Relaxed structures from a DFT study of CH3CH2CH3 adsorbed on Si-terminated C54-TiSi2(111)

They can include metastable forms and reference structures, such as a clean host or a free molecule. Learned potentials proposed many of the starting structures, and made any amorphous part.

A slab (C3H8Si48Ti24), relaxed in rev-vdW-DF2 with the first 30 atoms held:
83
Lattice="11.8869 0 0 -3.2621 11.4608 0 0 0 25" pbc="T T F"
Si 0.07 2.651 6
Si 6.014 2.651 6
Si 2.945 6.471 6
Si 8.889 6.471 6
Si -0.123 10.292 6
Si 5.82 10.292 6
Si 3.042 1.896 6.934
Si 8.986 1.896 6.934
Si -0.026 5.716 6.934
Si 5.917 5.716 6.934
Si 2.849 9.536 6.934
Si 8.792 9.536 6.934
Ti 5.072 0.384 7.256
Ti 11.016 0.384 7.256
Ti 2.004 4.204 7.256
Ti 7.947 4.204 7.256
Ti -1.065 8.024 7.256
Ti 4.879 8.024 7.256
Ti -0.968 3.448 8.19
Ti 4.975 3.448 8.19
Ti 1.907 7.269 8.19
Ti 7.85 7.269 8.19
Ti -1.162 11.089 8.19
Ti 4.782 11.089 8.19
Si 1.062 1.936 8.512
Si 7.005 1.936 8.512
Si 3.937 5.757 8.512
Si 9.88 5.757 8.512
Si 0.868 9.577 8.512
Si 6.812 9.577 8.512
Si 3.996 1.213 9.458
Si 9.941 1.211 9.458
Si 0.929 5.031 9.459
Si 6.872 5.031 9.458
Si -2.139 8.852 9.458
Si 3.803 8.852 9.458
Si 2.92 3.454 9.737
Si 8.864 3.453 9.735
Si -0.148 7.272 9.735
Si 5.795 7.273 9.735
Si 2.725 11.094 9.733
Si 8.67 11.094 9.736
Si -0.049 2.702 10.539
Si 5.892 2.703 10.534
Si 2.825 6.522 10.54
Si 8.77 6.522 10.539
Si -0.243 10.344 10.533
Si 5.703 10.346 10.54
Ti 1.992 1.184 11.13
Ti 7.935 1.186 11.129
Ti -1.076 5.004 11.127
Ti 4.867 5.005 11.13
Ti 1.797 8.825 11.129
Ti 7.742 8.824 11.126
Ti 4.926 0.45 11.903
Ti 10.866 0.45 11.9
Ti 1.855 4.271 11.901
Ti 7.803 4.273 11.898
Ti -1.214 8.088 11.899
Ti 4.733 8.089 11.899
Si 3.623 10.392 12.236
Si 3.804 2.752 12.269
Si 9.749 2.752 12.266
Si 0.738 6.572 12.263
Si 6.683 6.572 12.263
Si -2.335 10.391 12.264
Si 0.197 2.607 12.898
Si 6.141 2.618 12.89
Si 3.073 6.431 12.9
Si 9.018 6.427 12.899
Si -0.001 10.242 12.887
Si 5.954 10.241 12.9
H 5.292 0.138 14.927
H 3.416 9.502 15.241
H 7.764 0.426 15.336
H 1.751 9.282 15.82
C 2.469 11.348 15.913
H 6.839 1.77 16.046
C 2.685 9.839 15.994
C 7.018 0.685 16.107
H 4.981 0.198 16.66
H 3.072 9.547 16.983
H 7.47 0.475 17.089

A slab (C3H8Si48Ti24), relaxed in rev-vdW-DF2 with the first 30 atoms held:
83
Lattice="11.8869 0 0 -3.2621 11.4608 0 0 0 25" pbc="T T F"
Si 0.07 2.651 6
Si 6.014 2.651 6
Si 2.945 6.471 6
Si 8.889 6.471 6
Si -0.123 10.292 6
Si 5.82 10.292 6
Si 3.042 1.896 6.934
Si 8.986 1.896 6.934
Si -0.026 5.716 6.934
Si 5.917 5.716 6.934
Si 2.849 9.536 6.934
Si 8.792 9.536 6.934
Ti 5.072 0.384 7.256
Ti 11.016 0.384 7.256
Ti 2.004 4.204 7.256
Ti 7.947 4.204 7.256
Ti -1.065 8.024 7.256
Ti 4.879 8.024 7.256
Ti -0.968 3.448 8.19
Ti 4.975 3.448 8.19
Ti 1.907 7.269 8.19
Ti 7.85 7.269 8.19
Ti -1.162 11.089 8.19
Ti 4.782 11.089 8.19
Si 1.062 1.936 8.512
Si 7.005 1.936 8.512
Si 3.937 5.757 8.512
Si 9.88 5.757 8.512
Si 0.868 9.577 8.512
Si 6.812 9.577 8.512
Si 3.998 1.211 9.459
Si 9.941 1.212 9.457
Si 0.929 5.031 9.458
Si 6.872 5.033 9.458
Si -2.14 8.851 9.459
Si 3.804 8.851 9.459
Si 2.92 3.453 9.736
Si 8.863 3.453 9.731
Si -0.148 7.273 9.735
Si 5.795 7.274 9.736
Si 2.727 11.093 9.736
Si 8.67 11.093 9.735
Si -0.048 2.704 10.539
Si 5.894 2.703 10.536
Si 2.826 6.523 10.539
Si 8.769 6.523 10.538
Si -0.243 10.343 10.539
Si 5.7 10.343 10.536
Ti 1.992 1.184 11.128
Ti 7.935 1.184 11.126
Ti -1.077 5.005 11.128
Ti 4.867 5.004 11.128
Ti 1.799 8.825 11.128
Ti 7.742 8.825 11.129
Ti 4.925 0.45 11.9
Ti 10.869 0.449 11.899
Ti 1.855 4.27 11.9
Ti 7.799 4.271 11.896
Ti -1.212 8.091 11.9
Ti 4.731 8.09 11.9
Si 9.755 2.752 12.243
Si 3.804 2.751 12.264
Si 0.738 6.572 12.263
Si 6.681 6.572 12.264
Si -2.33 10.392 12.263
Si 3.613 10.393 12.266
Si 0.199 2.606 12.9
Si 6.139 2.609 12.894
Si 3.073 6.427 12.898
Si 9.017 6.427 12.898
Si 0.005 10.249 12.899
Si 5.949 10.247 12.893
H 8.364 1.399 14.811
H 9.761 3.429 15.408
H 10.703 1.002 15.663
H 8.031 3.724 15.686
C 8.624 1.624 15.862
C 8.892 3.12 16.012
H 6.348 11.154 16.164
C 9.819 0.769 16.278
H 7.739 1.344 16.458
H 9.109 3.38 17.06
H 10.089 0.95 17.33

A slab (C3H8Si48Ti24), relaxed in rev-vdW-DF2 with the first 30 atoms held:
83
Lattice="11.8869 0 0 -3.2621 11.4608 0 0 0 25" pbc="T T F"
Si 0.07 2.651 6
Si 6.014 2.651 6
Si 2.945 6.471 6
Si 8.889 6.471 6
Si -0.123 10.292 6
Si 5.82 10.292 6
Si 3.042 1.896 6.934
Si 8.986 1.896 6.934
Si -0.026 5.716 6.934
Si 5.917 5.716 6.934
Si 2.849 9.536 6.934
Si 8.792 9.536 6.934
Ti 5.072 0.384 7.256
Ti 11.016 0.384 7.256
Ti 2.004 4.204 7.256
Ti 7.947 4.204 7.256
Ti -1.065 8.024 7.256
Ti 4.879 8.024 7.256
Ti -0.968 3.448 8.19
Ti 4.975 3.448 8.19
Ti 1.907 7.269 8.19
Ti 7.85 7.269 8.19
Ti -1.162 11.089 8.19
Ti 4.782 11.089 8.19
Si 1.062 1.936 8.512
Si 7.005 1.936 8.512
Si 3.937 5.757 8.512
Si 9.88 5.757 8.512
Si 0.868 9.577 8.512
Si 6.812 9.577 8.512
Si 3.997 1.211 9.459
Si 9.941 1.212 9.457
Si 0.929 5.031 9.458
Si 6.872 5.032 9.458
Si -2.14 8.851 9.458
Si 3.803 8.851 9.458
Si 2.92 3.453 9.736
Si 8.863 3.453 9.732
Si -0.148 7.273 9.735
Si 5.795 7.273 9.735
Si 2.727 11.093 9.736
Si 8.67 11.093 9.735
Si -0.048 2.703 10.539
Si 5.894 2.703 10.536
Si 2.826 6.522 10.539
Si 8.769 6.523 10.539
Si -0.243 10.343 10.539
Si 5.699 10.343 10.535
Ti 1.992 1.184 11.128
Ti 7.935 1.184 11.126
Ti -1.077 5.005 11.128
Ti 4.867 5.004 11.128
Ti 1.799 8.825 11.128
Ti 7.742 8.825 11.129
Ti 4.924 0.45 11.9
Ti 10.869 0.449 11.898
Ti 1.855 4.27 11.9
Ti 7.799 4.271 11.897
Ti -1.212 8.091 11.9
Ti 4.73 8.09 11.9
Si 9.754 2.752 12.247
Si 3.804 2.751 12.264
Si 0.738 6.572 12.263
Si 6.681 6.572 12.264
Si -2.33 10.392 12.263
Si 3.612 10.393 12.266
Si 0.199 2.605 12.9
Si 6.139 2.609 12.895
Si 3.073 6.427 12.898
Si 9.017 6.426 12.898
Si 0.005 10.248 12.899
Si 5.949 10.245 12.89
H 8.274 1.262 14.82
H 9.695 3.266 15.435
H 10.613 0.826 15.655
H 7.971 3.578 15.734
C 8.542 1.468 15.872
C 8.828 2.958 16.043
H 6.246 10.984 16.145
C 9.729 0.594 16.271
H 7.656 1.189 16.469
H 9.059 3.2 17.093
H 10.006 0.758 17.324

A slab (C3H8Si48Ti24), relaxed in rev-vdW-DF2 with the first 30 atoms held:
83
Lattice="11.8869 0 0 -3.2621 11.4608 0 0 0 25" pbc="T T F"
Si 0.07 2.651 6
Si 6.014 2.651 6
Si 2.945 6.471 6
Si 8.889 6.471 6
Si -0.123 10.292 6
Si 5.82 10.292 6
Si 3.042 1.896 6.934
Si 8.986 1.896 6.934
Si -0.026 5.716 6.934
Si 5.917 5.716 6.934
Si 2.849 9.536 6.934
Si 8.792 9.536 6.934
Ti 5.072 0.384 7.256
Ti 11.016 0.384 7.256
Ti 2.004 4.204 7.256
Ti 7.947 4.204 7.256
Ti -1.065 8.024 7.256
Ti 4.879 8.024 7.256
Ti -0.968 3.448 8.19
Ti 4.975 3.448 8.19
Ti 1.907 7.269 8.19
Ti 7.85 7.269 8.19
Ti -1.162 11.089 8.19
Ti 4.782 11.089 8.19
Si 1.062 1.936 8.512
Si 7.005 1.936 8.512
Si 3.937 5.757 8.512
Si 9.88 5.757 8.512
Si 0.868 9.577 8.512
Si 6.812 9.577 8.512
Si 3.997 1.212 9.457
Si 9.941 1.211 9.459
Si 0.928 5.033 9.458
Si 6.872 5.032 9.458
Si -2.14 8.851 9.459
Si 3.804 8.851 9.459
Si 2.919 3.453 9.732
Si 8.864 3.453 9.736
Si -0.148 7.274 9.736
Si 5.795 7.273 9.735
Si 2.727 11.093 9.736
Si 8.67 11.093 9.736
Si -0.05 2.703 10.536
Si 5.895 2.704 10.539
Si 2.825 6.523 10.538
Si 8.769 6.523 10.539
Si -0.243 10.343 10.537
Si 5.701 10.343 10.539
Ti 1.991 1.184 11.126
Ti 7.936 1.184 11.129
Ti -1.076 5.005 11.128
Ti 4.867 5.005 11.128
Ti 1.799 8.825 11.129
Ti 7.742 8.825 11.128
Ti 4.926 0.45 11.899
Ti 10.868 0.45 11.9
Ti 1.855 4.271 11.896
Ti 7.799 4.271 11.9
Ti -1.213 8.091 11.9
Ti 4.731 8.091 11.9
Si 3.81 2.753 12.245
Si 9.748 2.752 12.264
Si 0.737 6.572 12.265
Si 6.681 6.573 12.263
Si -2.331 10.394 12.266
Si 3.613 10.392 12.263
Si 0.196 2.608 12.895
Si 6.141 2.609 12.899
Si 3.073 6.428 12.897
Si 9.016 6.428 12.898
Si 0.004 10.249 12.896
Si 5.948 10.249 12.899
H 2.485 1.463 14.839
H 3.733 3.588 15.427
H 4.855 1.238 15.672
H 1.988 3.755 15.728
C 2.737 1.704 15.888
C 2.896 3.215 16.041
H 0.603 11.31 16.171
C 3.994 0.936 16.291
H 1.88 1.358 16.492
H 3.106 3.487 17.087
H 4.257 1.13 17.343

A slab (C3H8Si48Ti24), relaxed in rev-vdW-DF2 with the first 30 atoms held:
83
Lattice="11.8869 0 0 -3.2621 11.4608 0 0 0 25" pbc="T T F"
Si 0.07 2.651 6
Si 6.014 2.651 6
Si 2.945 6.471 6
Si 8.889 6.471 6
Si -0.123 10.292 6
Si 5.82 10.292 6
Si 3.042 1.896 6.934
Si 8.986 1.896 6.934
Si -0.026 5.716 6.934
Si 5.917 5.716 6.934
Si 2.849 9.536 6.934
Si 8.792 9.536 6.934
Ti 5.072 0.384 7.256
Ti 11.016 0.384 7.256
Ti 2.004 4.204 7.256
Ti 7.947 4.204 7.256
Ti -1.065 8.024 7.256
Ti 4.879 8.024 7.256
Ti -0.968 3.448 8.19
Ti 4.975 3.448 8.19
Ti 1.907 7.269 8.19
Ti 7.85 7.269 8.19
Ti -1.162 11.089 8.19
Ti 4.782 11.089 8.19
Si 1.062 1.936 8.512
Si 7.005 1.936 8.512
Si 3.937 5.757 8.512
Si 9.88 5.757 8.512
Si 0.868 9.577 8.512
Si 6.812 9.577 8.512
Si 3.998 1.211 9.459
Si 9.94 1.21 9.458
Si 0.929 5.032 9.458
Si 6.872 5.032 9.458
Si -2.14 8.852 9.458
Si 3.802 8.854 9.457
Si 2.92 3.451 9.735
Si 8.863 3.453 9.736
Si -0.148 7.274 9.737
Si 5.793 7.274 9.73
Si 2.727 11.094 9.738
Si 8.67 11.094 9.734
Si -0.049 2.702 10.539
Si 5.894 2.702 10.54
Si 2.824 6.523 10.529
Si 8.773 6.526 10.541
Si -0.242 10.343 10.539
Si 5.699 10.342 10.535
Ti 1.992 1.184 11.127
Ti 7.936 1.184 11.131
Ti -1.076 5.004 11.128
Ti 4.865 5.005 11.129
Ti 1.799 8.824 11.13
Ti 7.741 8.827 11.129
Ti 4.923 0.45 11.901
Ti 10.872 0.453 11.898
Ti 1.854 4.269 11.898
Ti 7.801 4.268 11.9
Ti -1.215 8.091 11.9
Ti 4.734 8.091 11.9
Si 6.692 6.57 12.229
Si 3.806 2.753 12.264
Si 9.752 2.751 12.263
Si 0.731 6.571 12.267
Si -2.33 10.394 12.263
Si 3.608 10.391 12.272
Si 0.2 2.608 12.899
Si 6.14 2.611 12.901
Si 3.064 6.428 12.881
Si 9.02 6.423 12.903
Si 0.005 10.246 12.899
Si 5.944 10.262 12.891
H 5.507 7.691 14.797
H 4.639 5.396 15.387
H 6.403 5.489 15.584
H 3.194 7.539 15.813
C 5.368 7.397 15.856
C 5.446 5.877 15.966
H 4.003 9.059 16.25
H 6.21 7.856 16.401
C 4.047 7.966 16.366
H 5.341 5.549 17.012
H 3.899 7.732 17.432
